Relaxed point defects in SbAsNAc3 (Pnma)

Each is one defect in a periodic cell, named by the atoms that it adds and removes. Nearby atoms may have rearranged, and its site needn't be the most stable one. Unless it was free, the lattice is the bulk crystal's, which may come from another functional.

One interstitial Sb atom (Ac36As12N12Sb13, charge +3), relaxed in r2SCAN+rVV10:
73
Lattice="-12.3547 0 0 0 0 -13.5361 0 -13.704 0" pbc="T T T"
Sb -3.955 -12.555 -13.427
Sb -3.949 -8.006 -13.422
Sb -4.049 -3.427 -13.421
Ac -10.819 -12.549 -12.476
Ac -10.821 -8.008 -12.47
Ac -10.682 -3.425 -12.514
Sb -1.63 -3.423 -11.783
Ac -7.065 -12.534 -11.578
Ac -7.062 -8.019 -11.575
Ac -7.018 -3.422 -11.533
As -0.12 -10.282 -10.975
As -0.111 -5.734 -10.89
As -0.128 -1.118 -10.881
Ac -3.342 -10.278 -10.803
Ac -3.417 -6.07 -10.775
Ac -3.418 -0.779 -10.776
N -9.303 -12.582 -10.685
N -9.3 -7.977 -10.685
N -9.256 -3.427 -10.658
N -2.798 -3.429 -10.018
N -3.106 -12.46 -9.53
Ac -9.511 -10.28 -9.477
N -3.106 -8.097 -9.531
Ac -9.453 -5.722 -9.47
Ac -9.452 -1.131 -9.471
As -6.299 -10.282 -9.287
As -6.233 -5.718 -9.279
As -6.235 -1.132 -9.276
Ac -0.824 -12.484 -8.627
Ac -0.825 -8.065 -8.632
Ac -0.637 -3.423 -8.49
Ac -4.446 -3.426 -8.065
Ac -4.665 -12.498 -7.734
Ac -4.669 -8.065 -7.736
Sb -10.111 -12.567 -6.894
Sb -10.11 -7.992 -6.895
Sb -10.053 -3.427 -6.879
Sb -2.275 -5.696 -6.688
Sb -2.266 -1.158 -6.68
Sb -2.231 -10.279 -6.551
Ac -7.762 -10.277 -5.698
Ac -7.705 -5.703 -5.709
Ac -7.703 -1.148 -5.708
Ac -11.484 -5.721 -4.755
Ac -11.484 -1.132 -4.753
Ac -11.502 -10.279 -4.749
As -6.047 -12.547 -4.264
As -6.045 -8.003 -4.267
As -6.045 -3.428 -4.263
Ac -2.853 -3.425 -4.082
Ac -2.837 -12.543 -4.029
Ac -2.829 -8.009 -4.036
N -9.245 -10.279 -3.891
N -9.232 -5.71 -3.916
N -9.229 -1.141 -3.916
N -3.082 -5.709 -2.867
N -3.085 -1.155 -2.871
N -3.08 -10.274 -2.835
Ac -9.024 -12.566 -2.709
Ac -9.023 -7.993 -2.711
Ac -9.016 -3.428 -2.731
As -12.244 -12.56 -2.502
As -12.243 -7.993 -2.505
As -12.243 -3.426 -2.538
Ac -5.36 -1.112 -2.054
Ac -5.348 -10.274 -2.01
Ac -5.357 -5.746 -2.049
Ac -1.546 -5.707 -1.113
Ac -1.548 -1.149 -1.117
Ac -1.552 -10.275 -1.046
Sb -8.468 -10.276 -0.126
Sb -8.396 -5.709 -0.127
Sb -8.409 -1.145 -0.124

One interstitial Sb atom (Ac36As12N12Sb13, charge -1), relaxed in r2SCAN+rVV10:
73
Lattice="-12.3547 0 0 0 0 -13.5361 0 -13.704 0" pbc="T T T"
Sb -3.927 -12.561 -13.391
Sb -3.922 -7.974 -13.38
Sb -3.928 -3.448 -13.378
Ac -10.892 -12.563 -12.514
Ac -10.837 -3.449 -12.45
Ac -10.836 -7.975 -12.45
Ac -7.071 -12.558 -11.554
Ac -7.049 -7.981 -11.581
Ac -7.048 -3.435 -11.576
As -0.122 -10.258 -11.015
As -0.101 -5.712 -10.954
As -0.124 -1.168 -11.019
Ac -3.335 -10.254 -10.85
N -9.359 -12.564 -10.802
Ac -3.296 -5.709 -10.792
Ac -3.337 -1.155 -10.849
N -9.303 -7.954 -10.686
N -9.305 -3.467 -10.685
N -3.165 -12.562 -9.685
N -3.064 -7.973 -9.596
N -3.065 -3.445 -9.597
Ac -9.517 -10.271 -9.529
As -6.178 -10.161 -9.504
Ac -9.497 -5.711 -9.459
As -6.178 -1.251 -9.5
Ac -9.52 -1.153 -9.53
As -6.283 -5.711 -9.317
Ac -0.93 -12.562 -8.834
Ac -0.839 -8.016 -8.715
Ac -0.839 -3.402 -8.716
Ac -4.646 -12.556 -7.868
Ac -4.633 -7.995 -7.868
Ac -4.635 -3.42 -7.871
Sb -7.968 -12.57 -7.756
Sb -10.6 -12.566 -6.881
Sb -10.092 -8.014 -6.87
Sb -10.088 -3.411 -6.868
Sb -2.306 -10.295 -6.631
Sb -2.244 -5.708 -6.618
Sb -2.297 -1.125 -6.625
Ac -7.735 -5.712 -5.662
Ac -7.708 -10.212 -5.566
Ac -7.708 -1.212 -5.559
Ac -11.532 -5.712 -4.8
Ac -11.586 -10.228 -4.715
Ac -11.586 -1.198 -4.715
As -6.088 -7.957 -4.129
As -6.087 -3.474 -4.131
As -6.122 -12.562 -4.012
Ac -2.922 -12.561 -4.022
Ac -2.9 -7.989 -4.04
Ac -2.901 -3.43 -4.041
N -9.338 -10.296 -3.871
N -9.284 -5.711 -3.907
N -9.338 -1.122 -3.866
N -3.097 -10.261 -2.833
N -3.103 -5.711 -2.839
N -3.097 -1.162 -2.832
Ac -9.092 -12.565 -2.668
Ac -9.081 -7.981 -2.687
Ac -9.084 -3.447 -2.689
As -12.312 -12.563 -2.521
As -12.285 -7.971 -2.511
As -12.289 -3.448 -2.508
Ac -5.346 -10.279 -1.907
Ac -5.344 -5.711 -1.916
Ac -5.345 -1.143 -1.908
Ac -1.575 -10.273 -1.053
Ac -1.581 -5.712 -1.063
Ac -1.577 -1.148 -1.05
Sb -8.46 -5.71 -0.155
Sb -8.476 -10.264 -0.125
Sb -8.477 -1.156 -0.12

One interstitial Sb atom (Ac36As12N12Sb13, charge +2, atomic moments summing to 0.5 μB), relaxed in r2SCAN+rVV10:
73
Lattice="-12.3547 0 0 0 0 -13.5361 0 -13.704 0" pbc="T T T"
Sb -4.201 -3.431 -13.482
Sb -3.94 -12.545 -13.433
Sb -3.936 -8.016 -13.427
Ac -10.806 -12.553 -12.437
Ac -10.806 -8.003 -12.433
Ac -10.76 -3.426 -12.436
Sb -1.832 -3.418 -11.953
Ac -7.034 -12.536 -11.579
Ac -7.038 -8.015 -11.577
Ac -7.042 -3.425 -11.516
As -0.094 -10.282 -10.956
Ac -3.312 -10.28 -10.797
Ac -3.348 -6.066 -10.789
As -0.018 -5.778 -10.81
As -0.032 -1.074 -10.803
Ac -3.35 -0.778 -10.792
N -9.252 -12.559 -10.673
N -9.255 -8.002 -10.668
N -9.273 -3.424 -10.627
N -2.844 -3.425 -10.063
N -3.085 -12.45 -9.524
Ac -9.471 -10.282 -9.464
N -3.085 -8.107 -9.531
Ac -9.436 -5.738 -9.45
Ac -9.438 -1.112 -9.448
As -6.268 -10.279 -9.288
As -6.204 -5.734 -9.292
As -6.207 -1.121 -9.293
Ac -0.797 -12.5 -8.632
Ac -0.802 -8.05 -8.636
Ac -0.632 -3.424 -8.622
Ac -4.431 -3.428 -8.101
Ac -4.648 -12.503 -7.742
Ac -4.646 -8.056 -7.745
Sb -10.098 -12.561 -6.87
Sb -10.094 -7.997 -6.869
Sb -10.07 -3.428 -6.869
Sb -2.266 -5.681 -6.698
Sb -2.261 -1.17 -6.693
Sb -2.218 -10.281 -6.545
Ac -7.76 -10.28 -5.686
Ac -7.712 -5.695 -5.694
Ac -7.715 -1.153 -5.693
Ac -11.51 -10.281 -4.751
Ac -11.498 -5.711 -4.763
Ac -11.494 -1.139 -4.762
As -6.055 -12.542 -4.265
As -6.053 -8.014 -4.27
As -6.072 -3.425 -4.238
Ac -2.882 -3.427 -4.097
Ac -2.838 -12.547 -4.037
Ac -2.831 -8.006 -4.047
N -9.253 -10.277 -3.884
N -9.244 -5.707 -3.909
N -9.24 -1.147 -3.904
N -3.105 -5.711 -2.874
N -3.107 -1.153 -2.879
N -3.074 -10.273 -2.843
Ac -9.041 -12.565 -2.705
Ac -9.038 -7.992 -2.701
Ac -9.039 -3.431 -2.698
As -12.253 -12.57 -2.51
As -12.251 -7.986 -2.515
As -12.277 -3.423 -2.537
Ac -5.387 -5.768 -2.07
Ac -5.385 -1.091 -2.068
Ac -5.344 -10.277 -2.011
Ac -1.541 -10.277 -1.06
Ac -1.575 -5.715 -1.108
Ac -1.578 -1.138 -1.111
Sb -8.439 -10.278 -0.136
Sb -8.422 -5.705 -0.11
Sb -8.436 -1.148 -0.107

One interstitial Ac atom (Ac37As12N12Sb12, charge +3), loosely relaxed in r2SCAN+rVV10:
73
Lattice="-12.3547 0 0 0 0 -13.5361 0 -13.704 0" pbc="T T T"
Sb -3.946 -12.545 -13.405
Sb -3.946 -8.011 -13.408
Ac -10.804 -12.548 -12.458
Ac -10.803 -8.007 -12.458
Ac -10.492 -3.426 -12.522
Ac -1.644 -3.424 -11.766
Ac -7.045 -12.518 -11.577
Ac -7.046 -8.038 -11.577
Ac -6.868 -3.425 -11.524
As -0.11 -10.276 -10.969
As -0.042 -5.763 -10.882
As -0.038 -1.09 -10.885
Ac -3.328 -10.278 -10.791
N -9.274 -12.568 -10.679
N -9.275 -7.99 -10.68
Ac -3.428 -6.091 -10.718
N -9.118 -3.426 -10.678
Ac -3.429 -0.759 -10.72
N -2.873 -3.431 -9.796
N -3.112 -12.47 -9.523
Ac -9.493 -10.28 -9.476
N -3.11 -8.087 -9.523
Ac -9.427 -5.721 -9.477
Ac -9.429 -1.133 -9.476
As -6.29 -10.279 -9.283
As -6.22 -5.748 -9.269
As -6.221 -1.106 -9.265
Ac -0.803 -12.501 -8.641
Ac -0.803 -8.057 -8.639
Ac -0.728 -3.43 -8.369
Ac -4.545 -3.429 -7.925
Ac -4.677 -12.476 -7.714
Ac -4.676 -8.082 -7.716
Sb -10.121 -12.578 -6.89
Sb -10.119 -7.979 -6.893
Sb -10.059 -3.426 -6.879
Sb -2.222 -10.279 -6.586
Sb -2.292 -5.73 -6.641
Sb -2.291 -1.124 -6.642
Ac -7.776 -10.276 -5.715
Ac -7.727 -5.716 -5.71
Ac -7.728 -1.134 -5.71
Ac -11.523 -10.277 -4.773
Ac -11.499 -5.722 -4.743
Ac -11.499 -1.13 -4.743
As -6.061 -12.526 -4.291
As -6.062 -8.027 -4.287
As -6.054 -3.424 -4.311
Ac -2.842 -12.507 -4.071
Ac -2.841 -8.047 -4.073
Ac -2.879 -3.426 -4.041
N -9.262 -10.278 -3.909
N -9.243 -5.708 -3.911
N -9.244 -1.145 -3.911
N -3.102 -5.758 -2.913
N -3.101 -1.096 -2.916
N -3.106 -10.278 -2.837
Ac -9.033 -12.55 -2.718
Ac -9.034 -8.01 -2.719
Ac -9.005 -3.428 -2.738
As -12.246 -12.539 -2.533
As -12.246 -8.017 -2.534
As -12.259 -3.424 -2.453
Ac -5.393 -5.76 -2.08
Ac -5.392 -1.089 -2.081
Ac -5.367 -10.28 -1.989
Ac -1.585 -5.799 -1.185
Ac -1.587 -1.052 -1.185
Ac -1.562 -10.279 -1.061
Sb -8.451 -10.28 -0.142
Sb -8.357 -5.727 -0.126
Sb -4.108 -3.426 -0.084
Sb -8.355 -1.128 -0.126

N in place of one Ac atom (Ac35As12N13Sb12, charge -2), loosely relaxed in r2SCAN+rVV10:
72
Lattice="-12.3547 0 0 0 0 -13.5361 0 -13.704 0" pbc="T T T"
Sb -3.719 -12.565 -13.501
Sb -3.878 -7.98 -13.432
Sb -3.874 -3.434 -13.436
Ac -10.709 -12.56 -12.545
Ac -10.735 -7.991 -12.525
Ac -10.731 -3.426 -12.526
Ac -6.956 -8.059 -11.589
Ac -6.959 -3.357 -11.589
As -0.133 -10.245 -11.174
As -0.137 -1.177 -11.183
As -0.047 -5.708 -11.059
Ac -3.374 -10.334 -10.863
Ac -3.268 -5.709 -10.865
Ac -3.374 -1.075 -10.854
N -9.211 -7.956 -10.727
N -9.212 -3.463 -10.728
N -9.761 -12.556 -10.328
N -3.094 -12.557 -9.68
N -3.045 -7.993 -9.667
N -3.048 -3.427 -9.671
Ac -9.382 -10.191 -9.509
Ac -9.42 -5.71 -9.534
Ac -9.384 -1.226 -9.513
As -6.206 -5.709 -9.373
N -10.649 -12.568 -9.315
As -6.246 -10.158 -9.111
As -6.245 -1.265 -9.105
Ac -0.791 -8.029 -8.852
Ac -0.797 -3.384 -8.853
Ac -0.727 -12.564 -8.805
Ac -4.62 -12.563 -7.911
Ac -4.535 -7.951 -7.859
Ac -4.532 -3.467 -7.857
Sb -9.909 -12.559 -6.944
Sb -10.079 -7.979 -6.943
Sb -10.07 -3.433 -6.948
Sb -2.163 -10.29 -6.657
Sb -2.115 -5.71 -6.671
Sb -2.16 -1.125 -6.652
Ac -7.604 -1.161 -5.753
Ac -7.608 -10.247 -5.748
Ac -7.682 -5.706 -5.72
Ac -11.441 -10.27 -4.854
Ac -11.45 -1.147 -4.854
Ac -11.463 -5.707 -4.833
As -6.025 -12.557 -4.23
As -6.028 -7.981 -4.226
As -6.029 -3.431 -4.226
Ac -2.816 -12.56 -4.055
Ac -2.813 -8.005 -4.083
Ac -2.808 -3.403 -4.088
N -9.195 -10.296 -3.984
N -9.203 -5.705 -3.957
N -9.201 -1.122 -3.992
N -3.04 -10.247 -2.884
N -3.029 -5.706 -2.885
N -3.043 -1.171 -2.879
Ac -8.962 -12.563 -2.747
Ac -8.983 -8.012 -2.743
Ac -8.982 -3.398 -2.74
As -12.185 -12.552 -2.611
As -12.197 -7.984 -2.607
As -12.192 -3.431 -2.6
Ac -5.277 -5.71 -1.983
Ac -5.261 -10.3 -1.934
Ac -5.266 -1.113 -1.932
Ac -1.48 -10.267 -1.101
Ac -1.495 -5.709 -1.124
Ac -1.472 -1.146 -1.104
Sb -8.331 -5.71 -0.175
Sb -8.447 -10.29 -0.14
Sb -8.441 -1.125 -0.139

N in place of one Ac atom (Ac35As12N13Sb12, charge -4), relaxed in r2SCAN+rVV10:
72
Lattice="-12.3547 0 0 0 0 -13.5361 0 -13.704 0" pbc="T T T"
Sb -3.749 -12.556 -13.488
Sb -3.909 -7.979 -13.423
Sb -3.909 -3.441 -13.429
Ac -10.804 -12.561 -12.509
Ac -10.715 -7.998 -12.513
Ac -10.71 -3.421 -12.512
Ac -6.984 -8.107 -11.532
Ac -6.978 -3.31 -11.531
As -0.224 -10.121 -11.271
As -0.223 -1.297 -11.266
As -0.054 -5.71 -11.053
Ac -3.382 -1.068 -10.851
Ac -3.376 -10.347 -10.84
Ac -3.295 -5.704 -10.84
N -9.22 -7.976 -10.704
N -9.214 -3.437 -10.705
N -9.471 -12.558 -10.576
N -10.759 -12.563 -9.946
N -3.102 -12.566 -9.7
N -3.06 -7.979 -9.651
N -3.063 -3.435 -9.649
Ac -9.414 -10.349 -9.521
Ac -9.428 -5.709 -9.532
Ac -9.412 -1.068 -9.522
As -6.214 -5.714 -9.319
As -6.239 -10.17 -9.063
As -6.237 -1.244 -9.056
Ac -0.558 -12.559 -8.994
Ac -0.796 -8.041 -8.869
Ac -0.797 -3.384 -8.868
Ac -4.541 -12.556 -7.881
Ac -4.526 -7.965 -7.824
Ac -4.53 -3.458 -7.823
Sb -10.078 -7.979 -6.948
Sb -10.079 -3.426 -6.946
Sb -9.937 -12.559 -6.751
Sb -2.13 -10.293 -6.667
Sb -2.112 -5.711 -6.667
Sb -2.133 -1.118 -6.666
Ac -7.637 -10.263 -5.733
Ac -7.686 -5.706 -5.722
Ac -7.632 -1.147 -5.73
Ac -11.424 -10.275 -4.839
Ac -11.443 -5.711 -4.832
Ac -11.42 -1.135 -4.838
As -6.021 -12.558 -4.198
As -6.014 -7.972 -4.227
As -6.014 -3.441 -4.234
Ac -2.802 -8.014 -4.076
Ac -2.809 -3.4 -4.073
Ac -2.812 -12.555 -4.034
N -9.192 -5.706 -3.953
N -9.187 -10.211 -3.936
N -9.185 -1.207 -3.934
N -3.041 -10.24 -2.864
N -3.018 -5.712 -2.864
N -3.037 -1.176 -2.867
Ac -8.989 -12.563 -2.766
Ac -8.979 -8.017 -2.722
Ac -8.974 -3.403 -2.716
As -12.207 -12.559 -2.581
As -12.209 -7.968 -2.574
As -12.208 -3.444 -2.577
Ac -5.277 -5.703 -1.989
Ac -5.277 -10.306 -1.934
Ac -5.271 -1.111 -1.932
Ac -1.476 -10.259 -1.064
Ac -1.5 -5.707 -1.091
Ac -1.481 -1.153 -1.061
Sb -8.432 -10.305 -0.15
Sb -8.304 -5.714 -0.115
Sb -8.429 -1.108 -0.15

N in place of one Ac atom (Ac35As12N13Sb12, charge -1, atomic moments summing to 0.6 μB), loosely relaxed in r2SCAN+rVV10:
72
Lattice="-12.3547 0 0 0 0 -13.5361 0 -13.704 0" pbc="T T T"
Sb -3.739 -12.562 -13.476
Sb -3.874 -7.975 -13.441
Sb -3.871 -3.44 -13.44
Ac -10.807 -12.562 -12.658
Ac -10.742 -7.988 -12.512
Ac -10.745 -3.428 -12.512
Ac -6.929 -8.032 -11.631
Ac -6.931 -3.375 -11.628
As -0.094 -10.251 -11.143
As -0.094 -1.167 -11.141
As -0.034 -5.711 -11.047
Ac -3.35 -10.328 -10.856
Ac -3.246 -5.704 -10.862
Ac -3.351 -1.082 -10.854
N -9.187 -7.945 -10.72
N -9.19 -3.464 -10.721
N -9.729 -12.561 -10.355
N -3.079 -12.56 -9.662
N -3.035 -7.996 -9.673
N -3.035 -3.421 -9.668
N -10.62 -12.548 -9.492
Ac -9.325 -10.074 -9.504
Ac -9.412 -5.708 -9.53
Ac -9.335 -1.34 -9.505
As -6.197 -5.706 -9.403
As -6.244 -10.163 -9.154
As -6.243 -1.256 -9.146
Ac -0.754 -12.558 -8.795
Ac -0.792 -8.021 -8.835
Ac -0.792 -3.392 -8.838
Ac -4.628 -12.558 -7.912
Ac -4.536 -7.951 -7.875
Ac -4.539 -3.465 -7.869
Sb -10.005 -12.566 -6.937
Sb -10.059 -7.986 -6.94
Sb -10.044 -3.428 -6.932
Sb -2.165 -10.293 -6.656
Sb -2.127 -5.706 -6.687
Sb -2.17 -1.122 -6.652
Ac -7.616 -10.258 -5.726
Ac -7.672 -5.71 -5.702
Ac -7.617 -1.157 -5.727
Ac -11.452 -10.27 -4.832
Ac -11.468 -5.715 -4.828
Ac -11.453 -1.148 -4.832
As -6.02 -12.562 -4.229
As -6.037 -7.995 -4.217
As -6.033 -3.419 -4.224
Ac -2.825 -8.003 -4.097
Ac -2.827 -3.413 -4.094
Ac -2.832 -12.559 -4.042
N -9.202 -10.278 -3.969
N -9.207 -5.706 -3.955
N -9.206 -1.128 -3.967
N -3.053 -10.244 -2.879
N -3.033 -5.71 -2.877
N -3.05 -1.178 -2.878
Ac -8.949 -12.565 -2.751
Ac -8.982 -8.013 -2.732
Ac -8.978 -3.408 -2.734
As -12.174 -12.559 -2.561
As -12.202 -7.983 -2.605
As -12.193 -3.433 -2.605
Ac -5.288 -5.706 -2.005
Ac -5.272 -10.317 -1.928
Ac -5.27 -1.104 -1.927
Ac -1.496 -10.263 -1.099
Ac -1.489 -5.705 -1.127
Ac -1.495 -1.157 -1.098
Sb -8.35 -5.711 -0.169
Sb -8.482 -10.317 -0.1
Sb -8.472 -1.101 -0.109

N in place of one Ac atom (Ac35As12N13Sb12, charge -3, atomic moments summing to 0.6 μB), loosely relaxed in r2SCAN+rVV10:
72
Lattice="-12.3547 0 0 0 0 -13.5361 0 -13.704 0" pbc="T T T"
Sb -3.727 -12.559 -13.488
Sb -3.896 -7.977 -13.421
Sb -3.899 -3.441 -13.425
Ac -10.804 -12.562 -12.577
Ac -10.724 -7.995 -12.525
Ac -10.722 -3.424 -12.522
Ac -6.974 -8.084 -11.567
Ac -6.971 -3.327 -11.564
As -0.17 -10.194 -11.221
As -0.173 -1.227 -11.219
As -0.049 -5.711 -11.06
Ac -3.276 -5.706 -10.852
Ac -3.37 -10.342 -10.85
Ac -3.375 -1.07 -10.848
N -9.22 -7.969 -10.714
N -9.217 -3.445 -10.714
N -9.598 -12.561 -10.507
N -10.703 -12.56 -9.704
N -3.084 -12.561 -9.684
N -3.052 -7.989 -9.66
N -3.052 -3.43 -9.658
Ac -9.402 -10.261 -9.512
Ac -9.425 -5.711 -9.532
Ac -9.405 -1.159 -9.51
As -6.208 -5.712 -9.349
As -6.244 -10.163 -9.086
As -6.246 -1.249 -9.082
Ac -0.632 -12.56 -8.881
Ac -0.796 -8.028 -8.855
Ac -0.796 -3.391 -8.855
Ac -4.573 -12.559 -7.894
Ac -4.527 -7.958 -7.839
Ac -4.531 -3.462 -7.84
Sb -10.081 -7.975 -6.952
Sb -10.08 -3.439 -6.956
Sb -9.937 -12.562 -6.793
Sb -2.136 -10.294 -6.657
Sb -2.114 -5.708 -6.666
Sb -2.138 -1.122 -6.657
Ac -7.633 -10.261 -5.736
Ac -7.681 -5.706 -5.716
Ac -7.632 -1.151 -5.739
Ac -11.429 -10.274 -4.839
Ac -11.457 -5.708 -4.831
Ac -11.43 -1.142 -4.84
As -6.012 -12.561 -4.212
As -6.019 -7.982 -4.226
As -6.019 -3.429 -4.232
Ac -2.808 -8.007 -4.082
Ac -2.808 -3.405 -4.082
Ac -2.805 -12.557 -4.047
N -9.202 -5.707 -3.957
N -9.189 -10.224 -3.945
N -9.189 -1.191 -3.946
N -3.036 -10.244 -2.878
N -3.023 -5.709 -2.871
N -3.037 -1.173 -2.876
Ac -8.965 -12.562 -2.783
Ac -8.976 -8.012 -2.721
Ac -8.976 -3.405 -2.722
As -12.192 -12.558 -2.575
As -12.204 -7.975 -2.583
As -12.203 -3.437 -2.58
Ac -5.279 -5.708 -1.989
Ac -5.265 -10.302 -1.937
Ac -5.266 -1.113 -1.933
Ac -1.485 -10.257 -1.08
Ac -1.499 -5.707 -1.1
Ac -1.486 -1.156 -1.079
Sb -8.451 -1.109 -0.154
Sb -8.454 -10.303 -0.148
Sb -8.309 -5.709 -0.14

As in place of one Ac atom (Ac35As13N12Sb12, charge +2), loosely relaxed in r2SCAN+rVV10:
72
Lattice="-12.3547 0 0 0 0 -13.5361 0 -13.704 0" pbc="T T T"
Sb -3.928 -12.591 -13.386
Sb -3.94 -7.984 -13.356
Sb -3.912 -3.465 -13.38
Ac -10.736 -12.523 -12.654
Ac -10.826 -3.423 -12.494
Ac -10.802 -7.969 -12.435
Ac -6.992 -12.514 -11.573
Ac -6.975 -3.426 -11.561
Ac -7.049 -7.974 -11.506
As -0.07 -1.114 -11.055
As -0.089 -10.293 -11.031
As -0.066 -5.674 -10.957
N -9.258 -12.604 -10.776
Ac -3.293 -10.263 -10.82
Ac -3.276 -5.695 -10.803
Ac -3.284 -1.15 -10.836
N -9.248 -3.364 -10.731
N -9.316 -7.952 -10.591
N -3.07 -12.563 -9.628
Ac -9.506 -10.332 -9.553
N -3.05 -8.007 -9.598
N -3.071 -3.407 -9.609
Ac -9.466 -5.605 -9.499
Ac -9.509 -1.091 -9.497
As -6.262 -5.683 -9.288
As -6.28 -1.133 -9.29
As -6.286 -10.275 -9.235
Ac -0.801 -12.56 -8.798
Ac -0.825 -8.014 -8.752
Ac -0.819 -3.389 -8.734
Ac -4.56 -12.572 -7.873
Ac -4.582 -7.98 -7.826
Ac -4.586 -3.407 -7.833
Sb -10.06 -12.556 -6.858
Sb -10.014 -8.158 -6.797
Sb -10.088 -3.409 -6.842
Sb -2.238 -10.295 -6.614
Sb -2.217 -5.711 -6.648
Sb -2.203 -1.113 -6.6
Ac -7.654 -10.317 -5.818
Ac -7.689 -5.732 -5.712
Ac -7.658 -1.149 -5.742
N -9.563 -9.171 -4.924
Ac -11.664 -10.38 -4.753
Ac -11.557 -5.717 -4.799
Ac -11.554 -1.063 -4.725
As -6.091 -8.062 -4.203
As -6.094 -3.44 -4.232
As -6.335 -12.637 -3.991
Ac -2.947 -12.587 -3.983
Ac -2.895 -8.033 -4.034
Ac -2.872 -3.437 -4.042
N -9.261 -5.74 -3.942
N -9.202 -1.202 -3.864
As -8.768 -13.499 -2.772
N -3.132 -10.305 -2.827
N -3.073 -5.726 -2.844
N -3.087 -1.175 -2.834
Ac -9.073 -7.906 -2.743
Ac -9.026 -3.563 -2.719
As -12.229 -3.433 -2.55
As -12.327 -12.58 -2.531
As -12.276 -8.029 -2.539
Ac -5.314 -5.744 -1.956
Ac -5.391 -10.289 -1.875
Ac -5.307 -1.199 -1.904
Ac -1.539 -5.738 -1.076
Ac -1.541 -1.161 -1.056
Ac -1.587 -10.289 -1.048
Sb -8.422 -1.099 -0.298
Sb -8.445 -10.226 -0.153
Sb -8.425 -5.691 -0.105

As in place of one Ac atom (Ac35As13N12Sb12, charge -2), loosely relaxed in r2SCAN+rVV10:
72
Lattice="-12.3547 0 0 0 0 -13.5361 0 -13.704 0" pbc="T T T"
Sb -3.877 -12.556 -13.41
Sb -3.892 -7.972 -13.406
Sb -3.899 -3.419 -13.41
Ac -10.845 -7.994 -12.488
Ac -10.777 -3.185 -12.425
As -10.118 -13.512 -12.288
Ac -6.918 -12.558 -11.64
Ac -7.039 -7.969 -11.554
Ac -6.967 -3.492 -11.492
As -0.192 -10.19 -10.978
As -0.1 -5.649 -11.024
N -9.187 -12.716 -10.844
Ac -3.342 -10.241 -10.83
Ac -3.327 -5.707 -10.802
Ac -3.373 -1.17 -10.8
As -0.306 -1.221 -10.791
N -9.309 -8.002 -10.725
N -9.232 -3.419 -10.685
Ac -9.587 -10.385 -9.73
N -3.169 -12.539 -9.648
N -3.13 -7.967 -9.603
N -3.18 -3.476 -9.59
Ac -9.535 -5.712 -9.537
Ac -9.533 -1.166 -9.507
As -6.337 -10.28 -9.315
As -6.306 -1.144 -9.273
As -6.314 -5.727 -9.238
Ac -0.874 -12.56 -8.852
Ac -0.855 -7.994 -8.752
Ac -0.898 -3.419 -8.711
Ac -4.656 -12.554 -7.858
Ac -4.646 -8.014 -7.825
Ac -4.664 -3.423 -7.796
Sb -10.135 -12.536 -7.005
Sb -10.097 -8.007 -6.953
Sb -10.11 -3.443 -6.884
Sb -2.287 -10.263 -6.636
Sb -2.276 -5.724 -6.582
Sb -2.31 -1.123 -6.618
Ac -7.784 -10.326 -5.666
Ac -7.735 -5.723 -5.694
Ac -7.776 -1.071 -5.637
Ac -11.533 -10.277 -4.844
Ac -11.519 -5.734 -4.802
Ac -11.533 -1.113 -4.837
As -6.122 -12.543 -4.159
As -6.088 -8.012 -4.222
As -6.095 -3.407 -4.219
Ac -2.878 -12.528 -4.066
Ac -2.857 -8.008 -3.998
Ac -2.845 -3.408 -4.014
N -9.309 -10.312 -3.878
N -9.267 -5.716 -3.919
N -9.314 -1.091 -3.874
As -12.341 -12.549 -2.765
N -3.031 -10.269 -2.806
N -3.075 -5.694 -2.819
N -3.015 -1.122 -2.824
Ac -9.034 -8.012 -2.693
Ac -9.062 -3.441 -2.726
Ac -9.17 -12.536 -2.495
As -12.243 -7.996 -2.528
As -12.246 -3.393 -2.54
Ac -5.327 -5.703 -1.956
Ac -5.262 -1.128 -1.984
Ac -5.302 -10.277 -1.93
Ac -1.525 -5.684 -1.05
Ac -1.472 -1.054 -1.05
Ac -1.457 -10.342 -1.036
Sb -8.159 -1.201 -0.151
Sb -8.298 -10.193 -0.107
Sb -8.441 -5.655 -0.128
